Relaxed structures from a DFT study of Al on B's site at the coherent twin boundary on (111) in BAs (F-43m); a rotation twin

They can include metastable forms, forms that only their symmetry keeps from distorting, and reference structures, such as a clean host or a free molecule. Many lattices were held, and may come from another functional. Learned potentials proposed many of the starting structures, and made any amorphous part.

A periodic cell with the fault and a point defect at one site (1 Al, 144 As and 143 B atoms), relaxed in r2SCAN:
288
Lattice="10.1538 -5.8623 0 0 11.7246 0 0 0 33.2042" pbc="T T T"
As 5.077 -2.931 2.045
As 8.461 -2.932 2.045
As 0 0 2.047
As 3.384 0 2.047
As 6.769 0 2.047
As 1.692 2.931 2.047
As 5.076 2.931 2.047
As 8.461 2.931 2.045
As 0 5.862 2.045
As 3.384 5.862 2.047
As 6.769 5.862 2.046
As 1.692 8.794 2.045
B 6.769 -3.908 2.732
B 1.692 -0.977 2.736
B 5.076 -0.977 2.736
B 8.462 -0.978 2.735
B 0 1.954 2.736
B 3.384 1.954 2.737
B 6.769 1.954 2.736
B 1.692 4.885 2.736
B 5.077 4.885 2.736
B 8.461 4.885 2.735
B 0 7.816 2.732
B 3.384 7.817 2.735
As 6.769 -3.909 4.798
As 1.692 -0.977 4.807
As 5.077 -0.978 4.807
As 8.462 -0.978 4.804
As 0 1.954 4.806
As 3.384 1.954 4.808
As 6.769 1.954 4.807
As 1.692 4.885 4.807
As 5.077 4.885 4.807
As 8.46 4.884 4.804
As 0 7.816 4.798
As 3.384 7.817 4.804
B 3.384 -1.954 5.496
B 6.77 -1.957 5.49
B 1.692 0.977 5.497
B 5.077 0.977 5.497
B 8.464 0.978 5.49
B 0 3.908 5.496
B 3.384 3.908 5.497
B 6.769 3.908 5.496
B 10.153 3.905 5.49
B 1.69 6.842 5.49
B 5.079 6.842 5.49
B 8.458 6.84 5.49
As 3.384 -1.954 7.566
As 6.772 -1.959 7.557
As 1.689 0.975 7.567
As 5.079 0.975 7.567
As 8.467 0.976 7.557
As 0 3.908 7.566
As 3.384 3.911 7.567
As 6.768 3.907 7.566
As 10.15 3.903 7.557
As 1.689 6.845 7.557
As 5.079 6.844 7.557
As 8.455 6.839 7.556
B 6.783 -0.008 8.236
B 3.384 5.878 8.237
B 10.139 5.854 8.237
B 5.079 -2.929 8.255
B 8.463 -2.934 8.255
B 3.384 -0.002 8.259
B 1.691 2.932 8.259
B 5.078 2.932 8.259
B 8.46 2.928 8.255
B 0.003 5.863 8.255
B 6.766 5.863 8.255
B 1.69 8.796 8.256
As 6.792 -0.013 10.317
As 10.131 5.849 10.317
As 3.384 5.889 10.317
As 5.08 -2.928 10.351
As 8.462 -2.936 10.351
As 3.384 -0.004 10.354
As 1.688 2.933 10.354
As 5.08 2.933 10.354
As 8.46 2.927 10.351
As 0.004 5.864 10.351
As 6.765 5.863 10.351
As 1.689 8.797 10.351
B 6.774 -1.958 11.049
B 1.655 0.956 11.005
B 5.113 0.956 11.005
B 8.467 0.974 11.048
B 10.148 3.904 11.049
B 3.384 3.95 11.005
B 1.691 6.846 11.049
B 5.077 6.846 11.049
B 8.455 6.836 11.049
B 10.151 -1.953 11.05
B 6.771 3.909 11.05
B 3.384 9.768 11.05
As 3.385 -1.953 13.122
As 6.794 -1.983 13.126
As 1.508 0.87 13.05
As 5.261 0.87 13.05
As 8.499 0.97 13.126
As 0.002 3.907 13.122
As 6.768 3.907 13.122
As 10.129 3.879 13.126
As 3.384 4.121 13.05
As 8.424 6.832 13.126
As 1.68 6.875 13.126
As 5.09 6.875 13.126
B 6.769 -3.908 13.82
B 10.092 -3.915 13.816
B 5.113 -1.027 13.816
B 8.468 -0.981 13.819
B 6.831 1.947 13.816
Al 3.384 1.954 13.824
B 1.667 4.942 13.816
B 5.102 4.941 13.816
B 8.455 4.881 13.819
B 0 7.816 13.82
B 3.385 7.824 13.819
B 1.655 10.698 13.816
As 6.769 -3.908 15.898
As 10.151 -3.912 15.899
As 5.081 -0.978 15.899
As 8.465 -0.979 15.895
As 6.772 1.951 15.899
As 1.694 4.889 15.899
As 5.076 4.889 15.899
As 8.458 4.883 15.896
As 0 7.816 15.898
As 3.385 7.821 15.896
As 1.688 10.746 15.899
As 3.384 1.954 16.129
B 5.078 -2.931 16.592
B 8.462 -2.932 16.592
B 3.384 -0.033 16.647
B 6.773 -0.003 16.59
B 1.663 2.948 16.647
B 5.105 2.947 16.647
B 8.461 2.93 16.592
B 0.001 5.862 16.592
B 3.385 5.867 16.59
B 6.769 5.862 16.592
B 10.15 5.86 16.591
B 1.692 8.793 16.592
As 8.46 -2.93 18.668
As 3.385 -0.028 18.702
As 6.771 -0.001 18.665
As 10.152 0.001 18.668
As 1.668 2.945 18.702
As 5.101 2.945 18.702
As 8.463 2.932 18.668
As 3.385 5.863 18.665
As 6.772 5.863 18.668
As 1.693 8.791 18.668
As 5.077 8.791 18.668
As -0.001 11.723 18.665
B 8.462 -4.884 19.357
B 6.768 -1.955 19.357
B 10.139 -1.946 19.381
B 1.689 0.975 19.364
B 5.08 0.975 19.364
B 8.461 0.978 19.357
B 3.385 3.912 19.364
B 6.784 3.916 19.381
B 1.692 6.838 19.357
B 5.078 6.838 19.357
B 0.002 9.77 19.357
B 3.385 9.753 19.381
As 8.463 -4.885 21.43
As 6.769 -1.954 21.43
As 10.146 -1.95 21.443
As 1.691 0.976 21.434
As 5.079 0.975 21.434
As 8.461 0.977 21.43
As 3.385 3.91 21.434
As 6.778 3.912 21.443
As 1.693 6.838 21.43
As 5.078 6.838 21.43
As 0.001 9.77 21.431
As 3.385 9.761 21.443
B 6.77 -3.909 22.119
B 10.152 -3.908 22.123
B 5.077 -0.98 22.123
B 8.457 -0.975 22.127
B 3.385 1.954 22.119
B 6.771 1.955 22.123
B 1.691 4.886 22.123
B 5.079 4.886 22.123
B 8.467 4.888 22.127
B 0 7.816 22.119
B 3.385 7.81 22.127
B 1.692 10.745 22.123
As 6.77 -3.908 24.189
As 1.692 -0.978 24.191
As 5.078 -0.978 24.191
As 8.459 -0.976 24.193
As 0 1.953 24.191
As 3.385 1.954 24.189
As 6.77 1.953 24.191
As 1.693 4.886 24.191
As 5.077 4.886 24.191
As 8.464 4.886 24.193
As 0 7.816 24.189
As 3.385 7.813 24.193
B 5.077 -2.932 24.881
B 8.461 -2.931 24.881
B 0.001 0 24.884
B 3.385 -0.001 24.88
B 6.769 0 24.884
B 1.692 2.931 24.88
B 5.077 2.931 24.88
B 8.462 2.931 24.881
B 0 5.862 24.881
B 3.385 5.861 24.884
B 6.77 5.862 24.881
B 1.692 8.792 24.881
As 5.077 -2.932 26.973
As 8.462 -2.932 26.973
As 0 0 26.974
As 3.385 -0.001 26.972
As 6.769 0 26.974
As 1.692 2.931 26.972
As 5.077 2.931 26.972
As 8.462 2.931 26.973
As 0 5.862 26.973
As 3.385 5.862 26.974
As 6.769 5.862 26.973
As 1.692 8.793 26.973
B 6.77 -3.908 27.667
B 1.693 -0.977 27.667
B 5.077 -0.977 27.667
B 8.462 -0.977 27.667
B 0 1.954 27.667
B 3.385 1.954 27.666
B 6.769 1.954 27.667
B 1.693 4.885 27.667
B 5.077 4.885 27.667
B 8.462 4.885 27.667
B 0 7.816 27.667
B 3.385 7.816 27.667
As 6.769 -3.908 29.733
As 1.692 -0.977 29.733
As 5.077 -0.977 29.733
As 8.462 -0.977 29.733
As 0 1.954 29.733
As 3.385 1.954 29.733
As 6.769 1.954 29.733
As 1.692 4.885 29.733
As 5.077 4.885 29.733
As 8.461 4.885 29.734
As 0 7.816 29.733
As 3.384 7.817 29.733
B 8.461 -4.886 30.422
B 3.385 -1.954 30.422
B 6.769 -1.954 30.422
B 1.692 0.977 30.422
B 5.077 0.977 30.422
B 8.462 0.977 30.422
B 0 3.908 30.422
B 3.385 3.908 30.422
B 6.769 3.908 30.422
B 1.692 6.839 30.422
B 5.077 6.839 30.422
B 0 9.77 30.422
As 8.461 -4.886 32.492
As 3.384 -1.954 32.491
As 6.769 -1.954 32.492
As 1.692 0.977 32.492
As 5.077 0.977 32.492
As 8.461 0.977 32.492
As 0 3.908 32.491
As 3.384 3.908 32.492
As 6.768 3.908 32.491
As 1.692 6.839 32.492
As 5.076 6.839 32.492
As -0.001 9.771 32.492
B 5.076 -2.931 33.18
B 8.462 -2.931 33.18
B 0 0 33.181
B 3.384 0 33.181
B 6.769 0 33.181
B 1.692 2.931 33.181
B 5.076 2.931 33.181
B 8.461 2.931 33.18
B 0 5.862 33.18
B 3.384 5.862 33.181
B 6.769 5.862 33.18
B 1.692 8.794 33.18

A periodic cell with the fault and a point defect at one site (1 Al, 144 As and 143 B atoms), relaxed in r2SCAN:
288
Lattice="10.1538 -5.8623 0 0 11.7246 0 0 0 33.2042" pbc="T T T"
As 3.385 -0.214 1.972
As 0.002 0 2.048
As 6.768 0 2.047
As 1.507 3.037 1.972
As 5.262 3.037 1.972
As 3.385 5.86 2.047
As 8.424 -2.925 2.051
As 10.129 0.028 2.051
As 8.498 2.938 2.051
As 6.794 5.89 2.051
As 1.68 8.757 2.051
As 5.089 8.758 2.051
B 6.769 -3.909 2.744
B 10.093 -3.902 2.74
B 5.101 -1.034 2.74
B 8.455 -0.974 2.744
Al 3.384 1.954 2.746
B 6.83 1.961 2.74
B 1.656 4.934 2.74
B 5.114 4.934 2.74
B 8.468 4.889 2.744
B 0 7.816 2.744
B 3.385 7.809 2.744
B 1.668 10.691 2.74
As 6.769 -3.909 4.822
As 10.151 -3.905 4.824
As 5.075 -0.982 4.823
As 8.458 -0.976 4.82
As 6.772 1.957 4.823
As 1.688 4.886 4.824
As 5.081 4.886 4.823
As 8.465 4.887 4.82
As 0 7.816 4.822
As 3.385 7.812 4.82
As 1.694 10.743 4.823
As 3.385 1.954 5.051
B 8.462 -4.885 5.516
B 6.769 -1.955 5.516
B 10.15 -1.952 5.516
B 8.462 0.977 5.516
B 6.773 3.91 5.515
B 1.692 6.839 5.516
B 5.078 6.839 5.516
B 0.001 9.77 5.516
B 3.385 9.766 5.515
B 1.664 0.961 5.57
B 5.105 0.96 5.57
B 3.385 3.94 5.57
As 6.771 -1.955 7.591
As 10.152 -1.954 7.589
As 1.668 0.963 7.624
As 5.1 0.963 7.624
As 8.463 0.975 7.591
As 3.384 3.935 7.624
As 6.77 3.909 7.589
As 10.151 3.907 7.591
As 1.693 6.841 7.591
As 5.076 6.841 7.591
As 8.459 6.837 7.591
As 3.384 9.769 7.589
B 5.079 -2.93 8.281
B 8.461 -2.934 8.281
B 3.385 -0.004 8.288
B 6.784 -0.009 8.304
B 1.689 2.933 8.288
B 5.08 2.933 8.288
B 8.461 2.929 8.281
B 0.002 5.863 8.281
B 3.385 5.879 8.304
B 6.767 5.863 8.281
B 10.139 5.854 8.304
B 1.69 8.794 8.281
As 5.078 -2.93 10.376
As 8.462 -2.933 10.376
As 3.385 -0.002 10.38
As 6.777 -0.005 10.388
As 1.69 2.932 10.38
As 5.079 2.932 10.38
As 8.461 2.929 10.376
As 0.002 5.863 10.376
As 3.385 5.871 10.388
As 6.768 5.863 10.376
As 10.146 5.858 10.388
As 1.691 8.794 10.376
B 6.771 -1.958 11.076
B 10.153 -1.954 11.072
B 1.69 0.976 11.072
B 5.079 0.976 11.072
B 8.465 0.977 11.076
B 3.384 3.91 11.072
B 6.77 3.909 11.072
B 10.152 3.905 11.076
B 1.69 6.842 11.076
B 5.079 6.842 11.076
B 8.458 6.839 11.076
B 3.384 9.769 11.072
As 8.46 -4.885 13.141
As 3.385 -1.955 13.139
As 6.77 -1.956 13.141
As 1.692 0.977 13.139
As 5.077 0.977 13.139
As 8.464 0.978 13.141
As -0.001 3.909 13.139
As 3.385 3.909 13.139
As 6.77 3.909 13.139
As 1.691 6.841 13.141
As 5.078 6.841 13.141
As 0 9.768 13.141
B 6.769 -3.908 13.832
B 1.692 -0.978 13.828
B 5.077 -0.978 13.828
B 8.461 -0.977 13.829
B -0.001 1.954 13.828
B 3.384 1.954 13.827
B 6.77 1.954 13.828
B 1.692 4.886 13.828
B 5.077 4.886 13.828
B 8.461 4.885 13.829
B 0 7.816 13.832
B 3.384 7.816 13.829
As 6.769 -3.908 15.9
As 1.692 -0.977 15.898
As 5.077 -0.977 15.898
As 8.462 -0.977 15.898
As 0 1.954 15.898
As 3.385 1.954 15.897
As 6.769 1.954 15.898
As 1.692 4.885 15.898
As 5.077 4.885 15.898
As 8.461 4.885 15.898
As 0 7.816 15.9
As 3.385 7.817 15.898
B 5.077 -2.931 16.588
B 8.462 -2.931 16.588
B 0 0 16.587
B 3.385 0 16.586
B 6.769 0 16.587
B 1.692 2.931 16.587
B 5.077 2.931 16.587
B 8.461 2.931 16.588
B 0 5.862 16.588
B 3.384 5.862 16.587
B 6.769 5.862 16.588
B 1.692 8.794 16.588
As 5.077 -2.931 18.657
As 8.462 -2.931 18.657
As 0 0 18.657
As 3.385 0 18.657
As 6.769 0 18.657
As 1.692 2.931 18.657
As 5.077 2.931 18.657
As 8.461 2.931 18.657
As 0 5.862 18.657
As 3.385 5.862 18.657
As 6.769 5.862 18.657
As 1.693 8.794 18.657
B 8.461 -4.885 19.346
B 3.384 -1.954 19.346
B 6.769 -1.954 19.346
B 1.692 0.977 19.346
B 5.077 0.977 19.346
B 8.461 0.977 19.346
B 0 3.908 19.346
B 3.384 3.908 19.346
B 6.769 3.908 19.346
B 1.692 6.839 19.346
B 5.077 6.839 19.346
B 0 9.77 19.346
As 8.462 -4.885 21.416
As 3.385 -1.954 21.416
As 6.769 -1.954 21.416
As 1.692 0.977 21.416
As 5.077 0.977 21.416
As 8.461 0.977 21.416
As 0 3.908 21.416
As 3.385 3.908 21.416
As 6.769 3.908 21.416
As 1.692 6.839 21.416
As 5.077 6.839 21.416
As 0 9.77 21.416
B 6.769 -3.908 22.105
B 1.693 -0.977 22.104
B 5.076 -0.977 22.104
B 8.461 -0.977 22.105
B 0 1.954 22.104
B 3.384 1.954 22.105
B 6.769 1.954 22.104
B 1.692 4.885 22.104
B 5.077 4.885 22.104
B 8.461 4.885 22.105
B 0 7.816 22.105
B 3.384 7.816 22.105
As 6.769 -3.908 24.173
As 1.693 -0.977 24.173
As 5.076 -0.977 24.173
As 8.461 -0.977 24.173
As 0 1.955 24.173
As 3.385 1.954 24.174
As 6.769 1.955 24.173
As 1.692 4.885 24.173
As 5.077 4.885 24.173
As 8.462 4.885 24.173
As 0 7.816 24.173
As 3.385 7.816 24.173
B 5.077 -2.932 24.863
B 8.461 -2.931 24.863
B 0.001 0 24.861
B 3.384 0 24.864
B 6.768 0 24.861
B 1.692 2.931 24.864
B 5.077 2.931 24.864
B 8.462 2.931 24.863
B 0 5.862 24.863
B 3.384 5.861 24.861
B 6.769 5.862 24.863
B 1.692 8.793 24.863
As 8.461 -2.931 26.955
As 0.002 0.001 26.951
As 3.384 0 26.956
As 6.767 0.001 26.951
As 10.153 0 26.955
As 1.692 2.931 26.956
As 5.077 2.931 26.956
As 8.462 2.931 26.955
As 3.384 5.859 26.951
As 6.77 5.862 26.955
As 1.692 8.792 26.955
As 5.077 8.792 26.955
B 1.692 -0.977 27.649
B 5.077 -0.977 27.649
B 8.456 -0.974 27.644
B 0 1.954 27.649
B 6.769 1.954 27.649
B 1.692 4.885 27.649
B 5.077 4.885 27.649
B 8.467 4.888 27.644
B 3.385 7.81 27.644
B 6.769 -3.908 27.651
B 3.385 1.954 27.653
B 0 7.816 27.651
As 6.769 -3.909 29.719
As 10.152 -3.907 29.716
As 5.076 -0.98 29.716
As 8.452 -0.972 29.707
As 3.384 1.954 29.723
As 6.77 1.956 29.716
As 1.69 4.885 29.716
As 5.079 4.885 29.716
As 8.47 4.89 29.707
As 0 7.816 29.719
As 3.384 7.806 29.707
As 1.693 10.745 29.716
B 8.463 -4.884 30.408
B 6.767 -1.954 30.408
B 10.139 -1.946 30.387
B 1.691 0.976 30.41
B 5.078 0.976 30.41
B 8.46 0.979 30.408
B 3.385 3.909 30.41
B 6.784 3.917 30.387
B 1.692 6.837 30.408
B 5.078 6.837 30.408
B 0.002 9.771 30.408
B 3.385 9.753 30.387
As 10.131 -1.941 32.446
As 6.792 3.921 32.446
As 3.385 9.744 32.446
As 8.463 -4.882 32.482
As 6.765 -1.955 32.482
As 1.688 0.974 32.483
As 5.081 0.974 32.483
As 8.46 0.98 32.482
As 3.384 3.912 32.483
As 1.69 6.836 32.482
As 5.079 6.836 32.482
As 0.004 9.77 32.482
B 3.385 -0.043 33.128
B 1.655 2.952 33.128
B 5.114 2.952 33.127
B 8.456 -2.929 33.173
B 6.771 -0.001 33.176
B 10.149 0.003 33.173
B 8.467 2.934 33.173
B 3.385 5.864 33.176
B 6.775 5.865 33.173
B 10.152 5.861 33.176
B 1.692 8.787 33.173
B 5.077 8.787 33.173

A periodic cell with the fault and a point defect at one site (1 Al, 144 As and 143 B atoms), relaxed in r2SCAN:
288
Lattice="10.1538 -5.8623 0 0 11.7246 0 0 0 33.2042" pbc="T T T"
As 5.074 -2.929 2.057
As 8.458 -2.93 2.06
As 3.388 0.003 2.06
As 6.769 0 2.059
As 1.697 2.932 2.06
As 5.081 2.933 2.057
As 8.463 2.927 2.06
As 0 5.858 2.057
As 3.385 5.862 2.059
As 6.767 5.866 2.06
As 1.691 8.789 2.06
As 0 0 2.289
B 6.766 -3.906 2.752
B 1.721 -0.994 2.808
B 5.077 -0.976 2.753
B 8.461 -0.978 2.753
B 0.001 1.987 2.807
B 3.389 1.956 2.752
B 6.771 1.954 2.753
B 1.693 4.885 2.753
B 5.077 4.886 2.753
B 8.434 4.869 2.808
B 0 7.812 2.752
B 3.384 7.816 2.753
As 6.768 -3.908 4.826
As 5.079 -0.979 4.829
As 8.462 -0.975 4.829
As 3.386 1.955 4.826
As 6.767 1.953 4.829
As 1.692 4.887 4.829
As 5.075 4.883 4.829
As 0 7.815 4.827
As 3.387 7.815 4.829
As 1.716 -0.991 4.863
As 0 1.981 4.863
As 8.438 4.871 4.863
B 8.459 -4.883 5.525
B 3.4 -1.963 5.541
B 6.771 -1.954 5.518
B 1.696 0.979 5.525
B 5.077 0.975 5.518
B 8.461 0.978 5.518
B 0 3.925 5.541
B 3.384 3.908 5.518
B 6.755 3.9 5.541
B 1.694 6.84 5.518
B 5.078 6.838 5.518
B 0 9.767 5.525
As 8.46 -4.884 7.594
As 3.393 -1.959 7.602
As 6.77 -1.955 7.59
As 1.695 0.978 7.594
As 5.077 0.976 7.59
As 8.461 0.978 7.59
As 0 3.917 7.602
As 3.384 3.908 7.59
As 6.761 3.903 7.602
As 1.693 6.84 7.59
As 5.078 6.838 7.59
As 0 9.768 7.594
B 5.082 -2.934 8.288
B 8.462 -2.929 8.284
B 0 0 8.281
B 3.387 -0.002 8.284
B 6.77 0 8.281
B 1.692 2.933 8.284
B 5.072 2.928 8.288
B 8.46 2.93 8.284
B 0 5.868 8.288
B 3.385 5.862 8.281
B 6.768 5.861 8.284
B 1.695 8.792 8.284
As 5.08 -2.933 10.377
As 8.462 -2.93 10.375
As 0 0 10.373
As 3.386 0 10.375
As 6.77 0 10.374
As 1.693 2.932 10.375
As 5.075 2.93 10.377
As 8.461 2.93 10.375
As 0 5.865 10.377
As 3.385 5.862 10.374
As 6.769 5.862 10.375
As 1.693 8.793 10.375
B 8.462 -4.885 11.068
B 3.386 -1.955 11.069
B 6.77 -1.954 11.07
B 1.693 0.977 11.068
B 5.077 0.976 11.07
B 8.461 0.977 11.07
B 0 3.909 11.069
B 3.384 3.909 11.07
B 6.768 3.907 11.069
B 1.693 6.84 11.07
B 5.077 6.838 11.07
B 0 9.77 11.068
As 8.462 -4.885 13.135
As 3.385 -1.954 13.136
As 6.77 -1.953 13.136
As 1.693 0.978 13.135
As 5.077 0.977 13.136
As 8.462 0.977 13.136
As 0 3.909 13.136
As 3.385 3.909 13.136
As 6.769 3.909 13.136
As 1.693 6.84 13.136
As 5.077 6.839 13.136
As 0 9.771 13.135
B 6.769 -3.908 13.824
B 1.692 -0.977 13.824
B 5.077 -0.977 13.825
B 8.462 -0.977 13.825
B 0 1.954 13.824
B 3.385 1.954 13.824
B 6.769 1.954 13.825
B 1.693 4.886 13.825
B 5.077 4.886 13.825
B 8.462 4.886 13.824
B 0 7.817 13.824
B 3.385 7.817 13.825
As 6.77 -3.907 15.894
As 1.693 -0.976 15.894
As 5.077 -0.976 15.894
As 8.462 -0.976 15.894
As 0 1.955 15.894
As 3.385 1.955 15.894
As 6.77 1.955 15.894
As 1.693 4.886 15.894
As 5.078 4.886 15.894
As 8.462 4.886 15.894
As 0 7.817 15.894
As 3.385 7.818 15.894
B 5.077 -2.93 16.583
B 8.462 -2.93 16.583
B 0 0.001 16.583
B 3.385 0.001 16.583
B 6.769 0.001 16.583
B 1.693 2.932 16.583
B 5.077 2.932 16.583
B 8.462 2.932 16.583
B 0 5.863 16.583
B 3.385 5.863 16.583
B 6.77 5.863 16.583
B 1.693 8.794 16.583
As 5.077 -2.93 18.653
As 8.462 -2.93 18.653
As 0 0.001 18.653
As 3.385 0.001 18.653
As 6.77 0.001 18.653
As 1.693 2.932 18.653
As 5.077 2.932 18.653
As 8.462 2.932 18.653
As 0 5.863 18.653
As 3.385 5.863 18.653
As 6.77 5.863 18.653
As 1.693 8.795 18.653
B 8.462 -4.884 19.342
B 3.385 -1.953 19.342
B 6.769 -1.953 19.341
B 1.692 0.978 19.342
B 5.077 0.978 19.341
B 8.462 0.978 19.341
B 0 3.909 19.342
B 3.385 3.909 19.341
B 6.77 3.909 19.342
B 1.692 6.84 19.341
B 5.077 6.841 19.341
B 0 9.772 19.342
As 8.462 -4.884 21.412
As 3.385 -1.953 21.412
As 6.769 -1.953 21.411
As 1.693 0.978 21.412
As 5.078 0.978 21.411
As 8.462 0.978 21.411
As 0.001 3.909 21.412
As 3.386 3.909 21.411
As 6.77 3.909 21.412
As 1.693 6.84 21.411
As 5.077 6.841 21.411
As 0.001 9.772 21.412
B 6.769 -3.907 22.1
B 1.692 -0.976 22.101
B 5.077 -0.975 22.099
B 8.461 -0.977 22.099
B 0 1.955 22.101
B 3.385 1.955 22.1
B 6.77 1.955 22.099
B 1.694 4.886 22.099
B 5.077 4.887 22.099
B 8.462 4.886 22.101
B 0 7.817 22.1
B 3.384 7.817 22.099
As 6.769 -3.907 24.169
As 1.693 -0.976 24.171
As 5.077 -0.975 24.167
As 8.461 -0.978 24.167
As 0.001 1.954 24.171
As 3.387 1.956 24.169
As 6.771 1.954 24.167
As 1.694 4.885 24.167
As 5.078 4.887 24.167
As 8.462 4.886 24.17
As 0.001 7.815 24.169
As 3.384 7.817 24.167
B 5.073 -2.928 24.854
B 8.462 -2.93 24.859
B 0 0.001 24.863
B 3.385 0.001 24.859
B 6.77 0.001 24.86
B 1.693 2.932 24.859
B 5.082 2.934 24.854
B 8.462 2.931 24.859
B 0 5.858 24.854
B 3.385 5.863 24.86
B 6.769 5.863 24.859
B 1.693 8.794 24.859
As 5.068 -2.926 26.942
As 5.086 2.937 26.942
As 0 5.853 26.942
As 8.459 -2.931 26.951
As 0 0 26.957
As 3.386 0.003 26.951
As 6.77 0 26.953
As 1.696 2.932 26.951
As 8.463 2.929 26.951
As 3.385 5.863 26.953
As 6.768 5.865 26.951
As 1.691 8.791 26.951
B 6.755 -3.899 27.628
B 5.076 -0.975 27.648
B 8.461 -0.979 27.648
B 3.4 1.963 27.628
B 6.772 1.955 27.648
B 1.694 4.883 27.648
B 5.079 4.888 27.648
B 0 7.8 27.628
B 3.383 7.817 27.648
B 1.694 -0.977 27.65
B 0.001 1.956 27.65
B 8.461 4.885 27.65
As 6.747 -3.895 29.684
As 1.696 -0.979 29.72
As 5.076 -0.973 29.718
As 8.46 -0.98 29.718
As 0.001 1.959 29.72
As 3.407 1.967 29.684
As 6.773 1.954 29.718
As 1.695 4.882 29.718
As 5.079 4.889 29.719
As 8.458 4.883 29.72
As 0 7.791 29.684
As 3.381 7.816 29.718
B 8.426 -4.864 30.365
B 3.387 -1.955 30.413
B 6.765 -1.95 30.41
B 1.729 0.998 30.365
B 5.083 0.98 30.41
B 8.461 0.971 30.41
B 0.001 3.91 30.413
B 3.39 3.912 30.41
B 6.768 3.908 30.413
B 1.693 6.833 30.41
B 5.072 6.843 30.41
B 0.001 9.729 30.365
As 8.277 -4.778 32.413
As 1.878 1.084 32.413
As 0 9.558 32.414
As 3.383 -1.953 32.488
As 6.745 -1.925 32.491
As 8.449 0.942 32.491
As 5.114 0.984 32.491
As 0.001 3.906 32.488
As 3.41 3.937 32.491
As 6.771 3.909 32.488
As 1.705 6.804 32.491
As 5.04 6.846 32.491
B 5.071 -2.927 33.184
B 8.425 -2.881 33.181
Al 0 0 33.188
B 3.446 0.007 33.181
B 6.77 0 33.185
B 5.084 2.935 33.184
B 8.437 2.875 33.181
B 1.73 2.981 33.181
B 0 5.855 33.184
B 3.385 5.863 33.185
B 6.709 5.869 33.181
B 1.717 8.737 33.181
